Relaxed crystal structures

Gd2Os (P-3m1), relaxed in r2SCAN+rVV10:
{"group": "P-3m1", "cell": {"a": 4.155, "c": 5.646}, "sites": [["Os", "1a", 0, 0, 0], ["Gd", "2d", "1/3", "2/3", 0.2392]]}
